Relaxed structures: P4/mmm CoPt(001) on I4/mmm NbGa3(001)

2 cells of CoPt(001) on 1 of NbGa3(001), with [1-10] along [100]; the film is strained by +0.0% and +0.0% in the plane and +0.0% along its normal. The learned potential PET-MAD placed the film on the substrate, for up to three pairs of terminations. DFT then relaxed up to 6 Å on each side of the interface, with the rest of the substrate held and the rest of the film rigid, and the same atoms of each slab alone.

The interface (8 Co, 9 Ga, 3 Nb and 8 Pt atoms), relaxed in r2SCAN+rVV10:
28
Lattice="3.7789 0 0 0 3.7789 0 0 0 40.32" pbc="T T F"
Ga 1.885 0.005 7.25
Ga 0.001 1.897 7.262
Ga 1.895 1.889 9.422
Nb 0.003 3.777 9.584
Ga 1.891 0.002 11.683
Ga 0.003 1.89 11.683
Ga 0.003 0 13.861
Nb 1.893 1.89 13.871
Ga 1.892 0.001 16.05
Ga 0.003 1.89 16.047
Nb 0.003 0.001 18.188
Ga 1.893 1.89 18.51
Co 1.893 0.001 20.206
Co 0.003 1.89 20.199
Pt 0.003 0 22.027
Pt 1.893 1.89 22.004
Co 1.893 0 23.868
Co 0.003 1.89 23.866
Pt 0.003 0 25.706
Pt 1.893 1.89 25.706
Co 1.893 0 27.561
Co 0.003 1.89 27.561
Pt 0.003 0 29.417
Pt 1.893 1.89 29.417
Co 1.893 0 31.272
Co 0.003 1.89 31.272
Pt 0.003 0 33.128
Pt 1.893 1.89 33.128

The strained slab of P4/mmm CoPt(001) alone (8 Co and 8 Pt atoms), relaxed in r2SCAN+rVV10:
16
Lattice="3.7789 0 0 0 3.7789 0 0 0 26.88" pbc="T T F"
Co 0.007 1.887 6.993
Co 1.896 3.776 6.993
Pt 1.896 1.887 8.806
Pt 0.007 3.776 8.806
Co 0.007 1.887 10.647
Co 1.896 3.776 10.647
Pt 1.896 1.887 12.512
Pt 0.007 3.776 12.512
Co 0.007 1.887 14.368
Co 1.896 3.776 14.368
Pt 1.896 1.887 16.223
Pt 0.007 3.776 16.223
Co 0.007 1.887 18.079
Co 1.896 3.776 18.079
Pt 1.896 1.887 19.934
Pt 0.007 3.776 19.934

The interface (8 Co, 9 Ga, 3 Nb and 8 Pt atoms), relaxed in r2SCAN+rVV10:
28
Lattice="3.7789 0 0 0 3.7789 0 0 0 40.32" pbc="T T F"
Ga 0.009 3.773 7.292
Nb 1.894 1.888 7.767
Ga 0.004 1.89 9.802
Ga 1.894 3.778 9.802
Ga 1.893 1.888 11.917
Nb 0.002 3.778 12.056
Ga 0.002 1.889 14.143
Ga 1.891 3.778 14.143
Ga 0.003 3.778 16.293
Nb 1.892 1.889 16.388
Ga 1.892 0 18.502
Ga 0.003 1.889 18.502
Co 1.892 1.889 20.112
Co 0.003 0 20.157
Pt 1.892 0 21.935
Pt 0.003 1.889 21.935
Co 0.003 0 23.79
Co 1.892 1.889 23.786
Pt 1.892 0 25.626
Pt 0.003 1.889 25.626
Co 0.003 0 27.481
Co 1.892 1.889 27.481
Pt 1.892 0 29.337
Pt 0.003 1.889 29.337
Co 0.003 0 31.192
Co 1.892 1.889 31.192
Pt 1.892 0 33.048
Pt 0.003 1.889 33.048

The interface (8 Co, 9 Ga, 3 Nb and 8 Pt atoms), relaxed in r2SCAN+rVV10:
28
Lattice="3.7789 0 0 0 3.7789 0 0 0 40.32" pbc="T T F"
Ga 1.885 0.005 7.127
Ga 0.001 1.897 7.14
Ga 1.895 1.889 9.3
Nb 0.003 3.777 9.461
Ga 1.891 0.002 11.56
Ga 0.003 1.89 11.56
Ga 0.003 0.004 13.737
Nb 1.892 1.894 13.758
Ga 1.893 0.007 15.921
Ga 0.003 1.896 15.921
Nb 0.005 0.006 18.072
Ga 1.894 1.896 18.359
Pt 1.895 0.006 20.265
Pt 0.006 1.896 20.265
Co 0.006 0.006 22.121
Co 1.896 1.895 22.069
Pt 1.896 0.005 23.937
Pt 0.006 1.895 23.937
Co 0.006 0.005 25.771
Co 1.896 1.895 25.771
Pt 1.896 0.005 27.627
Pt 0.006 1.895 27.627
Co 0.006 0.005 29.482
Co 1.896 1.895 29.482
Pt 1.896 0.005 31.338
Pt 0.006 1.895 31.338
Co 0.006 0.005 33.193
Co 1.896 1.895 33.193

The strained slab of P4/mmm CoPt(001) alone (8 Co and 8 Pt atoms), relaxed in r2SCAN+rVV10:
16
Lattice="3.7789 0 0 0 3.7789 0 0 0 26.88" pbc="T T F"
Pt 1.896 0.006 7.033
Pt 0.006 1.895 7.033
Co 0.006 0.006 8.786
Co 1.896 1.895 8.786
Pt 1.896 0.006 10.676
Pt 0.006 1.895 10.676
Co 0.006 0.006 12.512
Co 1.896 1.895 12.512
Pt 1.896 0.006 14.368
Pt 0.006 1.895 14.368
Co 0.006 0.006 16.223
Co 1.896 1.895 16.223
Pt 1.896 0.006 18.079
Pt 0.006 1.895 18.079
Co 0.006 0.006 19.934
Co 1.896 1.895 19.934
